Relaxed structures from a DFT study of an S vacancy near the interface of amorphous SiO2 on monolayer MoS2

They can include metastable forms and reference structures, such as a clean host or a free molecule. Learned potentials proposed many of the starting structures, and made any amorphous part.

A reaction's end (H9Mo16O86S31Si41, charge +1), relaxed in r2SCAN+rVV10:
183
Lattice="12.6898 0 0 0 10.9897 0 0 0 22.2049" pbc="T T T"
S 3.424 2.336 1.458
S 6.58 2.315 1.498
S 1.849 5.098 1.526
S 4.976 5.084 1.513
S 1.826 10.597 1.543
S 5.018 10.586 1.507
S 0.252 2.314 1.584
S 9.767 2.32 1.552
S 8.171 5.078 1.554
S 11.355 5.099 1.554
S 0.246 7.83 1.595
S 3.413 7.832 1.557
S 6.585 7.828 1.552
S 9.769 7.834 1.57
S 8.181 10.565 1.552
S 11.351 10.57 1.578
Mo 4.966 1.439 3.022
Mo 3.415 4.109 3.038
Mo 1.934 1.44 3.055
Mo 8.153 1.415 3.091
Mo 11.323 1.398 3.142
Mo 6.556 4.145 3.073
Mo 0.269 4.192 3.101
Mo 9.763 4.161 3.101
Mo 1.846 6.909 3.127
Mo 4.997 6.906 3.104
Mo 8.167 6.913 3.11
Mo 11.35 6.918 3.134
Mo 0.257 9.675 3.134
Mo 3.426 9.691 3.091
Mo 6.582 9.669 3.103
Mo 9.759 9.657 3.129
S 0.33 2.341 4.591
S 6.5 2.33 4.62
S 1.886 5.022 4.649
S 4.963 5.009 4.626
S 8.148 5.062 4.647
S 4.976 10.658 4.621
S 9.712 2.344 4.651
S 11.353 5.079 4.664
S 0.261 7.831 4.696
S 6.575 7.83 4.668
S 9.746 7.822 4.676
S 3.433 7.851 4.659
S 1.899 10.645 4.657
S 8.157 10.586 4.669
S 11.343 10.557 4.692
H 0.394 2.467 5.963
O 10.993 1.468 7.16
H 10.24 0.894 7.33
H 4.128 8.662 7.284
O 4.132 9.613 7.421
H 11.591 6.98 7.515
H 9.777 8.421 7.611
O 9.213 9.212 7.594
O 10.567 4.103 7.69
O 10.681 6.79 7.767
O 0.28 2.934 7.886
O 6.757 9.977 7.929
Si 11.335 2.743 8.09
Si 5.237 10.225 8.44
O 4.882 0.804 8.58
Si 10.453 5.426 8.646
Si 7.997 9.217 8.662
O 2.743 2.326 8.811
O 7.598 7.72 9.123
Si 1.202 2.512 9.198
O 8.953 5.484 9.217
O 5.165 3.258 9.418
Si 4.203 1.971 9.456
O 6.24 5.552 9.485
O 0.562 1.096 9.724
O 11.044 2.437 9.657
O 11.643 5.304 9.73
Si 7.65 6.271 9.804
O 5.189 9.509 9.883
O 8.387 10.02 10.003
O 3.673 5.224 10.245
O 0.953 3.643 10.339
Si 5.172 4.629 10.273
O 1.299 6.234 10.417
O 10.836 10.916 10.37
Si 11.791 1.223 10.454
O 3.407 7.755 10.623
Si 0.227 5.052 10.694
O 4.045 1.633 11.027
Si 2.795 6.332 11.02
Si 9.325 10.858 10.982
O 8.742 1.389 11.085
Si 4.183 9.076 11.058
O 3.08 10.235 11.3
O 7.754 6.22 11.417
O 5.508 4.491 11.856
O 12.09 1.622 11.991
O 10.204 6.12 11.993
Si 3.385 0.624 12.101
O 8.781 3.806 12.162
Si 8.244 2.284 12.346
O 12.522 5.154 12.273
O 6.62 2.271 12.401
Si 8.789 5.426 12.367
O 5.091 8.867 12.384
O 0.372 10.228 12.498
O 9.347 10.218 12.476
O 2.014 1.291 12.619
O 2.778 6.131 12.634
O 12.164 7.764 12.759
Si 0.493 0.817 12.877
Si 11.528 6.285 12.909
Si 5.702 3.432 13.057
O 4.424 0.234 13.285
Si 0.336 8.93 13.46
Si 5.43 9.97 13.534
O 6.952 10.474 13.491
O 8.73 1.464 13.678
O 4.293 2.93 13.69
O 1.861 8.392 13.669
Si 8.508 10.832 13.739
O 8.523 5.722 13.922
Si 2.428 6.907 14.015
O 6.523 4.042 14.323
O 0.13 1.039 14.423
O 11.06 6.124 14.453
O 1.242 6.183 14.878
O 3.788 7.004 14.904
O 12.405 9.446 14.882
O 5.188 9.279 14.961
Si 9.557 6.172 15.077
O 9.031 10.212 15.118
Si 3.7 3.006 15.206
O 2.486 4.039 15.228
O 8.986 7.61 15.538
Si 12.606 10.906 15.572
O 3.167 1.565 15.698
Si 4.466 8.134 15.84
Si 6.417 3.813 15.927
Si 1.449 5.007 15.983
O 4.845 3.548 16.229
Si 8.917 9.058 16.241
O 9.57 5.135 16.316
O 11.373 0.416 16.444
O 7.264 2.5 16.393
O 0.16 4.118 16.451
O 1.244 10.887 16.489
O 3.312 8.865 16.711
O 7.008 5.061 16.787
O 5.581 7.569 16.893
Si 2.304 1.024 16.955
O 7.531 9.307 17.07
O 10.2 9.092 17.211
O 2.063 5.655 17.346
Si 8.481 5.059 17.513
O 9.245 1.266 17.616
O 1.543 2.243 17.692
Si 10.814 1.006 17.832
Si 7.996 2.25 17.831
Si 0.255 3.234 17.835
Si 6.337 8.591 17.927
O 3.298 0.275 17.984
Si 3.522 9.664 18.106
O 11.621 2.375 18.175
O 8.576 3.682 18.355
O 8.79 6.302 18.474
O 5.115 9.53 18.501
H 6.374 0.969 18.73
O 12.332 8.647 18.717
Si 10.826 9.255 18.69
O 6.96 1.7 18.943
Si 1.744 5.442 18.939
O 0.597 4.277 19.03
O 10.959 10.857 18.99
O 2.399 9.079 19.113
O 7.068 8.01 19.248
H 3.629 4.33 19.384
O 1.205 6.79 19.627
Si 8.542 7.415 19.62
Si 0.997 8.39 19.589
O 3.092 5.04 19.743
O 9.763 8.493 19.668
O 8.509 6.772 21.103
O 0.681 8.997 21.062
H 7.883 6.06 21.257
H 1.372 9.534 21.458

A reaction's end (H9Mo16O86S31Si41, charge +1), relaxed in r2SCAN+rVV10:
183
Lattice="12.6898 0 0 0 10.9897 0 0 0 22.2049" pbc="T T T"
S 3.766 0.158 1.541
S 2.181 2.912 1.46
S 5.335 2.86 1.522
S 11.699 2.883 1.508
S 3.741 5.646 1.518
S 6.932 5.626 1.545
S 0.613 5.664 1.515
S 6.92 0.134 1.569
S 10.093 0.131 1.565
S 0.577 0.159 1.583
S 8.518 2.873 1.556
S 10.11 5.64 1.552
S 2.195 8.393 1.604
S 5.338 8.391 1.566
S 8.522 8.389 1.56
S 11.69 8.387 1.565
Mo 3.708 2.009 3.048
Mo 0.641 2.068 3.037
Mo 2.17 4.683 3.036
Mo 6.92 1.966 3.115
Mo 10.121 1.971 3.108
Mo 5.317 4.699 3.076
Mo 8.524 4.709 3.104
Mo 11.718 4.721 3.074
Mo 0.594 7.47 3.123
Mo 3.763 7.45 3.125
Mo 6.933 7.46 3.102
Mo 10.108 7.464 3.119
Mo 2.204 10.236 3.131
Mo 5.334 10.23 3.13
Mo 8.502 10.21 3.126
Mo 11.657 10.206 3.133
S 0.601 0.236 4.577
S 5.266 2.893 4.637
S 11.772 2.928 4.616
S 0.625 5.572 4.64
S 3.721 5.552 4.636
S 6.913 5.613 4.644
S 6.918 0.147 4.688
S 10.072 0.145 4.671
S 3.735 0.234 4.66
S 8.523 2.887 4.669
S 10.12 5.616 4.653
S 2.188 8.384 4.686
S 5.356 8.365 4.661
S 8.506 8.364 4.673
S 11.69 8.367 4.689
H 0.523 0.284 5.937
O 11.535 1.253 7.076
H 4.566 8.782 7.057
H 10.811 0.663 7.317
O 4.605 9.702 7.332
O 11.091 3.892 7.651
H 12.132 6.793 7.72
H 10.298 8.297 7.655
O 9.742 9.094 7.651
O 0.809 2.731 7.936
O 11.203 6.582 7.862
O 7.233 9.763 7.939
Si 11.875 2.531 8.036
Si 5.721 10.067 8.453
Si 10.936 5.173 8.661
Si 8.485 9.03 8.678
O 5.477 0.635 8.788
O 3.23 2.053 8.89
O 8.153 7.504 9.081
Si 1.682 2.266 9.246
O 9.416 5.219 9.187
O 5.598 3.136 9.438
O 6.71 5.398 9.479
Si 4.699 1.814 9.558
O 11.486 2.163 9.574
O 1.012 0.842 9.727
O 12.08 4.984 9.784
Si 8.147 6.061 9.778
O 5.559 9.153 9.77
O 8.793 9.82 10.047
O 4.154 5.157 10.238
Si 5.627 4.509 10.286
Si 12.226 0.983 10.423
O 1.427 3.371 10.419
O 1.709 5.973 10.427
O 11.263 10.676 10.373
Si 0.671 4.773 10.746
O 3.651 7.658 10.719
Si 3.19 6.165 11.042
Si 4.577 8.917 11.021
Si 9.758 10.656 11.005
O 9.197 1.195 11.099
O 4.533 1.575 11.148
O 3.585 10.178 11.216
O 8.245 6.023 11.391
O 5.947 4.349 11.872
O 12.51 1.399 11.961
O 10.679 5.931 11.996
Si 3.84 0.502 12.136
O 9.262 3.614 12.163
O 0.278 4.914 12.324
O 5.516 8.723 12.33
O 7.074 2.122 12.392
Si 8.697 2.104 12.351
Si 9.264 5.234 12.36
O 0.849 10.023 12.489
O 9.776 10.028 12.503
O 2.438 1.121 12.635
O 3.189 5.907 12.648
O 12.656 7.546 12.742
Si 0.92 0.619 12.863
Si 11.993 6.083 12.925
Si 6.147 3.271 13.058
O 4.826 0.037 13.336
Si 0.8 8.726 13.454
Si 5.848 9.776 13.527
O 7.365 10.3 13.489
O 9.155 1.281 13.69
O 4.748 2.748 13.704
O 2.322 8.19 13.691
Si 8.921 10.652 13.752
O 8.976 5.534 13.91
Si 2.857 6.691 14.028
O 6.964 3.875 14.331
O 0.52 0.836 14.401
O 11.498 5.974 14.467
O 1.663 5.978 14.89
O 4.219 6.766 14.914
O 5.622 9.031 14.929
O 0.147 9.237 14.861
Si 9.987 6.002 15.077
O 9.426 10.034 15.137
Si 4.146 2.822 15.215
O 2.905 3.824 15.219
O 9.377 7.427 15.531
Si 0.348 10.697 15.552
O 3.64 1.375 15.719
Si 4.892 7.912 15.832
Si 6.853 3.639 15.932
Si 1.872 4.79 15.981
O 5.278 3.392 16.236
Si 9.3 8.869 16.245
O 10.011 4.969 16.319
O 7.686 2.314 16.389
O 0.58 3.904 16.448
O 1.699 10.683 16.432
O 11.819 0.18 16.456
O 3.737 8.655 16.694
O 7.454 4.875 16.802
Si 2.744 0.814 16.942
O 5.997 7.352 16.896
O 7.912 9.119 17.071
O 10.572 8.893 17.225
O 2.497 5.423 17.346
Si 8.929 4.866 17.52
O 9.674 1.056 17.583
O 1.963 2.021 17.676
Si 11.237 0.788 17.827
Si 8.437 2.052 17.814
Si 0.678 3.012 17.827
Si 6.737 8.38 17.932
O 3.706 0.049 17.989
Si 3.92 9.436 18.105
O 12.043 2.157 18.169
O 9.037 3.475 18.337
O 9.232 6.09 18.506
O 5.507 9.294 18.522
H 6.811 0.786 18.724
O 0.041 8.439 18.662
Si 11.225 9.047 18.69
O 7.409 1.508 18.939
Si 2.163 5.217 18.935
O 1.024 4.046 19.028
O 11.36 10.647 18.998
O 2.785 8.842 19.096
O 7.484 7.798 19.242
H 4.059 4.135 19.401
O 1.599 6.564 19.602
Si 8.955 7.212 19.636
Si 1.373 8.161 19.555
O 10.186 8.278 19.69
O 3.506 4.835 19.757
O 0.974 8.761 21.007
O 8.868 6.592 21.128
H 8.09 6.062 21.324
H 1.686 8.849 21.648

A reaction's end (H9Mo16O86S31Si41, charge +1), relaxed in r2SCAN+rVV10:
183
Lattice="12.6898 0 0 0 10.9897 0 0 0 22.2049" pbc="T T T"
S 0.881 0.003 1.513
S 4.08 0.003 1.516
S 2.482 2.735 1.455
S 5.648 2.705 1.512
S 8.826 2.711 1.541
S 12.005 2.705 1.5
S 0.922 5.491 1.501
S 4.046 5.485 1.512
S 7.234 5.464 1.541
S 10.416 5.475 1.528
S 5.649 8.231 1.548
S 8.828 8.23 1.543
S 11.998 8.225 1.545
S 10.41 10.96 1.542
S 2.496 8.234 1.569
S 7.234 10.966 1.551
Mo 0.927 1.839 3.038
Mo 4.036 1.838 3.042
Mo 2.48 4.528 3.04
Mo 7.23 1.808 3.104
Mo 10.425 1.805 3.095
Mo 5.621 4.54 3.072
Mo 8.833 4.546 3.089
Mo 12.031 4.55 3.054
Mo 0.9 7.304 3.099
Mo 4.069 7.301 3.107
Mo 7.24 7.304 3.09
Mo 10.416 7.304 3.095
Mo 8.822 10.048 3.106
Mo 2.482 10.104 3.083
Mo 5.642 10.069 3.11
Mo 12.007 10.062 3.099
H 2.478 2.745 4.024
S 0.917 0.049 4.632
S 4.035 0.055 4.631
S 5.594 2.728 4.63
S 12.061 2.74 4.602
S 0.922 5.428 4.624
S 4.034 5.423 4.629
S 7.225 5.456 4.634
S 10.435 5.456 4.63
S 2.482 8.254 4.649
S 10.409 10.962 4.646
S 8.834 2.724 4.655
S 5.659 8.217 4.651
S 8.823 8.206 4.656
S 12.004 8.221 4.657
S 7.234 10.972 4.669
O 11.159 1.418 7.093
H 4.549 8.624 7.184
O 4.559 9.573 7.331
H 10.752 0.636 7.482
O 10.974 4.01 7.665
H 12.005 6.932 7.745
H 10.19 8.354 7.697
O 9.641 9.157 7.703
O 0.633 2.779 7.924
O 11.079 6.697 7.86
O 7.151 9.867 7.978
Si 11.692 2.611 8.05
Si 5.615 10.108 8.446
O 5.265 0.677 8.663
Si 10.824 5.288 8.666
Si 8.378 9.098 8.719
O 3.085 2.156 8.857
O 7.989 7.575 9.094
Si 1.535 2.348 9.221
O 9.306 5.322 9.2
O 5.493 3.149 9.427
Si 4.55 1.85 9.504
O 6.594 5.428 9.478
O 11.367 2.259 9.612
O 0.892 0.926 9.743
O 11.977 5.122 9.783
Si 8.015 6.128 9.787
O 5.487 9.291 9.827
O 8.702 9.847 10.107
O 4.032 5.141 10.245
Si 5.519 4.521 10.277
Si 12.113 1.075 10.447
O 1.298 3.462 10.39
O 1.623 6.06 10.439
O 11.161 10.759 10.389
Si 0.566 4.869 10.735
O 3.656 7.657 10.68
Si 3.115 6.199 11.041
Si 4.499 8.954 11.049
Si 9.666 10.713 11.039
O 9.09 1.247 11.125
O 4.403 1.552 11.086
O 3.442 10.156 11.274
O 8.112 6.085 11.401
O 5.85 4.374 11.862
O 12.407 1.476 11.989
O 10.553 5.984 12
Si 3.725 0.519 12.126
O 9.127 3.673 12.18
O 0.17 4.994 12.315
O 6.96 2.15 12.409
Si 8.584 2.156 12.373
Si 9.134 5.296 12.367
O 5.429 8.758 12.363
O 0.721 10.087 12.499
O 9.705 10.098 12.543
O 2.339 1.163 12.639
O 3.109 5.971 12.652
O 12.52 7.616 12.749
Si 0.816 0.679 12.876
Si 11.871 6.145 12.922
Si 6.038 3.31 13.06
O 4.743 0.096 13.317
Si 0.68 8.785 13.457
Si 5.759 9.835 13.54
O 7.28 10.346 13.507
O 9.048 1.345 13.718
O 4.634 2.796 13.695
O 2.204 8.244 13.68
Si 8.832 10.712 13.783
O 8.851 5.608 13.916
Si 2.759 6.755 14.027
O 6.853 3.921 14.331
O 0.432 0.892 14.421
O 11.386 6.019 14.466
O 1.569 6.034 14.89
O 4.117 6.846 14.918
O 0.044 9.293 14.876
O 5.519 9.115 14.955
Si 9.878 6.056 15.078
Si 4.033 2.866 15.206
O 2.79 3.865 15.208
O 9.329 10.097 15.173
O 9.29 7.486 15.547
Si 0.251 10.751 15.567
O 3.534 1.418 15.715
Si 4.795 7.982 15.846
Si 6.737 3.691 15.932
Si 1.772 4.842 15.976
O 5.162 3.442 16.23
O 9.894 5.01 16.31
Si 9.218 8.922 16.273
O 7.571 2.37 16.4
O 11.723 0.238 16.474
O 0.478 3.966 16.454
O 1.599 10.729 16.453
O 3.64 8.713 16.718
O 7.335 4.931 16.799
Si 2.646 0.865 16.948
O 5.902 7.417 16.907
O 7.836 9.162 17.112
O 10.499 8.94 17.245
O 2.412 5.468 17.338
Si 8.814 4.925 17.512
O 9.575 1.132 17.584
O 1.864 2.078 17.674
Si 11.135 0.854 17.837
Si 8.329 2.115 17.823
Si 0.581 3.071 17.83
O 3.615 0.112 17.997
Si 6.645 8.43 17.958
Si 3.831 9.5 18.123
O 11.946 2.22 18.181
O 8.916 3.544 18.347
O 9.127 6.164 18.477
O 5.418 9.355 18.54
H 6.718 0.834 18.736
O 12.633 8.523 18.745
Si 11.122 9.115 18.722
Si 2.079 5.271 18.927
O 7.311 1.559 18.951
O 0.937 4.104 19.031
O 11.241 10.718 19.016
O 2.699 8.912 19.12
O 7.376 7.836 19.275
H 3.985 4.205 19.379
O 1.517 6.62 19.59
Si 8.858 7.254 19.639
Si 1.298 8.219 19.592
O 3.423 4.89 19.749
O 10.07 8.342 19.707
O 8.82 6.582 21.112
O 0.968 8.777 21.08
H 8.113 5.952 21.279
H 1.727 8.851 21.666

A reaction's end (H9Mo16O86S31Si41, charge +1), relaxed in r2SCAN+rVV10:
183
Lattice="12.6898 0 0 0 10.9897 0 0 0 22.2049" pbc="T T T"
S 2.389 2.775 1.426
S 0.79 0.036 1.488
S 3.983 0.044 1.499
S 7.146 0.017 1.533
S 10.319 0.006 1.525
S 11.917 2.741 1.475
S 5.556 2.752 1.485
S 8.737 2.752 1.521
S 0.829 5.522 1.477
S 3.955 5.519 1.486
S 7.151 5.51 1.524
S 10.328 5.512 1.514
S 2.401 8.261 1.549
S 5.562 8.264 1.54
S 8.74 8.267 1.534
S 11.908 8.258 1.526
Mo 0.855 1.881 3
Mo 3.925 1.903 3.003
Mo 2.392 4.545 3.002
Mo 5.535 4.583 3.05
Mo 11.94 4.583 3.034
Mo 10.336 1.843 3.072
Mo 7.138 1.851 3.079
Mo 8.745 4.584 3.073
Mo 0.81 7.335 3.078
Mo 3.967 7.329 3.086
Mo 7.159 7.34 3.084
Mo 10.33 7.34 3.082
Mo 2.383 10.128 3.06
Mo 5.555 10.112 3.084
Mo 8.732 10.087 3.09
Mo 11.916 10.098 3.078
S 7.142 0.03 4.645
S 10.324 0.012 4.625
S 0.835 0.098 4.604
S 3.92 0.119 4.596
S 5.482 2.777 4.604
S 8.745 2.76 4.635
S 11.995 2.775 4.577
S 0.842 5.438 4.599
S 3.932 5.434 4.604
S 7.139 5.488 4.617
S 10.35 5.489 4.612
S 8.743 8.248 4.645
S 2.384 8.279 4.628
S 5.558 8.251 4.625
S 11.921 8.255 4.641
H 5.172 9.033 6.468
H 4.397 10.426 6.511
O 11.169 1.381 7.101
O 4.815 9.732 7.101
H 11.856 6.717 7.298
H 10.832 0.56 7.474
O 10.971 3.97 7.669
H 10.272 8.341 7.73
O 11.041 6.65 7.807
O 9.744 9.159 7.794
O 0.644 2.758 7.927
Si 11.701 2.576 8.045
O 7.256 9.907 8.055
Si 5.751 10.191 8.493
Si 10.824 5.26 8.649
O 5.281 0.703 8.708
Si 8.48 9.081 8.788
O 3.098 2.146 8.877
O 8.011 7.578 9.112
Si 1.537 2.342 9.226
O 9.318 5.316 9.224
O 5.503 3.178 9.449
O 6.601 5.449 9.5
Si 4.551 1.897 9.551
O 11.393 2.235 9.618
O 5.318 9.179 9.626
O 0.922 0.911 9.754
O 11.97 5.107 9.776
Si 8.034 6.125 9.805
O 8.735 9.816 10.193
Si 5.53 4.55 10.309
O 4.044 5.167 10.273
O 1.302 3.455 10.394
O 11.191 10.743 10.411
Si 12.142 1.061 10.458
O 1.616 6.044 10.454
Si 0.552 4.857 10.735
O 3.598 7.665 10.778
Si 4.478 8.959 11
O 4.432 1.586 11.125
Si 3.092 6.183 11.084
Si 9.713 10.712 11.092
O 9.115 1.239 11.152
O 3.481 10.204 11.228
O 8.119 6.093 11.418
O 5.859 4.382 11.89
O 12.435 1.461 11.999
O 10.559 6.007 12.006
Si 3.75 0.53 12.146
O 9.149 3.682 12.176
O 5.547 8.841 12.207
O 0.156 4.977 12.315
O 6.982 2.16 12.413
Si 8.608 2.167 12.388
Si 9.15 5.304 12.378
O 0.767 10.072 12.516
O 9.776 10.122 12.601
O 2.362 1.159 12.659
O 3.084 5.92 12.687
O 12.55 7.606 12.757
Si 0.839 0.666 12.895
Si 11.88 6.145 12.928
Si 6.056 3.308 13.084
O 4.762 0.065 13.323
Si 0.709 8.771 13.475
Si 5.821 9.827 13.48
O 7.325 10.381 13.485
O 9.075 1.374 13.742
O 4.653 2.782 13.716
O 2.228 8.217 13.702
Si 8.87 10.74 13.815
O 8.862 5.602 13.926
Si 2.759 6.721 14.061
O 0.449 0.878 14.435
O 6.874 3.908 14.354
O 11.394 6.024 14.47
O 5.596 9.006 14.836
O 1.569 6.021 14.934
O 4.13 6.803 14.93
O 0.066 9.282 14.887
Si 9.887 6.062 15.087
Si 4.049 2.858 15.231
O 2.814 3.867 15.236
O 9.332 10.118 15.209
O 9.296 7.497 15.535
Si 0.264 10.738 15.585
O 3.538 1.41 15.728
Si 4.842 7.96 15.807
Si 6.761 3.671 15.958
Si 1.786 4.827 16.018
O 5.185 3.42 16.25
O 9.91 5.017 16.316
Si 9.224 8.921 16.287
O 7.597 2.35 16.418
O 11.729 0.224 16.48
O 0.493 3.942 16.482
O 1.609 10.723 16.475
O 3.713 8.77 16.638
O 7.357 4.913 16.821
O 5.928 7.405 16.891
Si 2.659 0.857 16.97
O 7.84 9.159 17.118
O 10.505 8.924 17.252
O 2.42 5.45 17.381
Si 8.84 4.913 17.527
O 9.589 1.101 17.615
O 1.885 2.068 17.703
Si 8.355 2.1 17.845
Si 11.151 0.826 17.857
Si 0.594 3.051 17.861
O 3.634 0.1 18.009
Si 6.658 8.41 17.961
Si 3.855 9.485 18.09
O 11.962 2.192 18.2
O 8.959 3.528 18.349
O 9.152 6.151 18.49
O 5.429 9.328 18.539
O 12.648 8.479 18.71
Si 11.142 9.083 18.727
H 6.753 0.826 18.792
O 7.33 1.572 18.978
Si 2.084 5.248 18.974
O 2.711 8.848 19.034
O 11.273 10.685 19.025
O 0.94 4.082 19.063
O 7.391 7.813 19.272
H 3.936 4.111 19.5
O 1.524 6.6 19.63
Si 1.312 8.199 19.57
Si 8.871 7.237 19.654
O 10.089 8.319 19.713
O 3.422 4.864 19.8
O 0.979 8.829 21.022
O 8.821 6.575 21.125
H 8.065 6.022 21.341
H 1.69 8.822 21.672

A reaction's end (H9Mo16O86S31Si41, charge +1), relaxed in HSE06+D3(BJ):
183
Lattice="12.6898 0 0 0 10.9897 0 0 0 22.2049" pbc="T T T"
S 0.868 0.038 1.542
S 4.068 0.038 1.546
S 5.632 2.732 1.543
S 11.996 2.732 1.529
S 2.469 2.765 1.497
S 0.914 5.518 1.532
S 4.029 5.512 1.543
S 7.22 0.006 1.575
S 10.398 0 1.565
S 8.813 2.74 1.565
S 7.219 5.492 1.565
S 10.405 5.503 1.552
S 2.483 8.266 1.597
S 5.635 8.261 1.572
S 8.816 8.259 1.564
S 11.986 8.254 1.568
Mo 7.219 1.837 3.109
Mo 10.411 1.835 3.099
Mo 0.912 1.867 3.054
Mo 4.025 1.867 3.06
Mo 2.467 4.559 3.058
Mo 5.609 4.57 3.081
Mo 8.82 4.575 3.092
Mo 12.018 4.579 3.062
Mo 0.886 7.335 3.104
Mo 4.057 7.331 3.112
Mo 7.228 7.334 3.093
Mo 10.403 7.334 3.096
Mo 2.47 10.136 3.09
Mo 5.63 10.098 3.115
Mo 8.809 10.077 3.107
Mo 11.993 10.091 3.103
H 2.465 2.776 4.042
S 10.395 0 4.629
S 0.901 0.072 4.621
S 4.024 0.079 4.622
S 5.589 2.758 4.622
S 8.822 2.754 4.639
S 12.041 2.77 4.59
S 0.904 5.462 4.614
S 4.026 5.458 4.621
S 7.215 5.488 4.619
S 10.421 5.487 4.613
S 5.649 8.246 4.635
S 8.811 8.236 4.636
S 2.468 8.284 4.633
S 11.988 8.251 4.639
S 7.225 0.01 4.652
O 11.131 1.449 7.074
H 4.53 8.648 7.145
O 4.536 9.591 7.31
H 10.731 0.666 7.458
O 10.974 4.026 7.67
H 10.153 8.307 7.701
O 9.596 9.101 7.685
H 12.023 6.949 7.769
O 0.622 2.776 7.906
O 11.099 6.708 7.858
Si 11.683 2.621 8.039
O 7.121 9.846 7.969
Si 5.589 10.11 8.43
O 5.252 0.678 8.655
Si 10.833 5.305 8.665
Si 8.348 9.083 8.714
O 3.072 2.153 8.847
O 7.954 7.577 9.14
Si 1.521 2.344 9.201
O 9.317 5.352 9.196
O 5.477 3.137 9.439
Si 4.532 1.843 9.499
O 6.615 5.391 9.49
O 11.366 2.253 9.597
O 0.881 0.922 9.716
O 11.984 5.139 9.777
Si 8.017 6.121 9.803
O 5.446 9.291 9.803
O 8.693 9.873 10.071
Si 5.525 4.506 10.289
O 4.052 5.148 10.252
Si 12.109 1.07 10.431
O 1.282 3.457 10.368
O 1.64 6.044 10.431
O 11.147 10.764 10.383
Si 0.571 4.868 10.723
O 3.658 7.649 10.705
Si 3.123 6.189 11.048
Si 4.495 8.953 11.047
Si 9.649 10.717 11.023
O 9.081 1.25 11.124
O 4.374 1.532 11.074
O 3.431 10.139 11.288
O 8.119 6.059 11.413
O 5.847 4.358 11.872
O 12.417 1.459 11.968
O 10.555 5.969 12.003
Si 3.715 0.505 12.126
O 9.145 3.661 12.202
O 0.174 4.994 12.3
O 5.456 8.778 12.338
Si 8.594 2.149 12.382
O 6.975 2.158 12.436
Si 9.145 5.281 12.38
O 0.724 10.068 12.503
O 9.671 10.083 12.515
O 2.333 1.14 12.653
O 3.101 5.949 12.653
O 12.504 7.61 12.749
Si 0.808 0.661 12.869
Si 11.873 6.135 12.915
Si 6.052 3.314 13.081
O 4.744 0.096 13.306
Si 0.675 8.768 13.458
Si 5.757 9.838 13.533
O 7.275 10.347 13.537
O 9.065 1.324 13.713
O 4.659 2.794 13.724
O 2.185 8.206 13.684
Si 8.832 10.697 13.774
O 8.871 5.599 13.927
Si 2.753 6.727 14.028
O 6.862 3.941 14.344
O 0.395 0.878 14.403
O 11.402 5.998 14.458
O 1.585 5.994 14.901
O 4.118 6.83 14.902
O 5.485 9.108 14.933
O 0.05 9.282 14.873
Si 9.902 6.048 15.081
Si 4.068 2.864 15.235
O 2.803 3.828 15.231
O 9.351 10.075 15.152
O 9.325 7.478 15.544
Si 0.273 10.738 15.554
O 3.61 1.415 15.762
Si 4.792 7.965 15.827
Si 6.759 3.705 15.943
Si 1.788 4.81 15.99
O 5.187 3.471 16.247
O 9.922 5.015 16.32
Si 9.231 8.914 16.26
O 7.582 2.375 16.397
O 1.656 10.72 16.376
O 11.784 0.208 16.511
O 0.499 3.935 16.475
O 3.642 8.672 16.718
O 7.372 4.931 16.814
Si 2.678 0.837 16.944
O 5.915 7.403 16.868
O 7.837 9.148 17.077
O 2.428 5.437 17.346
O 10.492 8.94 17.254
O 9.61 1.136 17.533
Si 8.849 4.912 17.523
O 1.871 2.025 17.673
Si 11.155 0.842 17.842
Si 8.361 2.103 17.801
Si 0.609 3.035 17.844
Si 6.654 8.409 17.923
O 3.61 0.061 18.007
Si 3.833 9.452 18.122
O 11.968 2.199 18.201
O 8.948 3.523 18.337
O 9.165 6.125 18.516
O 5.423 9.313 18.524
H 6.76 0.814 18.715
Si 11.117 9.113 18.728
O 12.634 8.543 18.759
O 7.363 1.525 18.934
Si 2.087 5.255 18.931
O 0.983 4.057 19.045
O 11.213 10.714 19.028
O 2.703 8.861 19.116
O 7.394 7.809 19.23
H 4.031 4.274 19.395
O 1.474 6.593 19.563
Si 8.865 7.241 19.641
Si 1.293 8.194 19.594
O 10.075 8.328 19.708
O 3.437 4.926 19.765
O 8.79 6.609 21.126
O 0.99 8.729 21.091
H 8.061 6.015 21.309
H 1.729 8.692 21.702
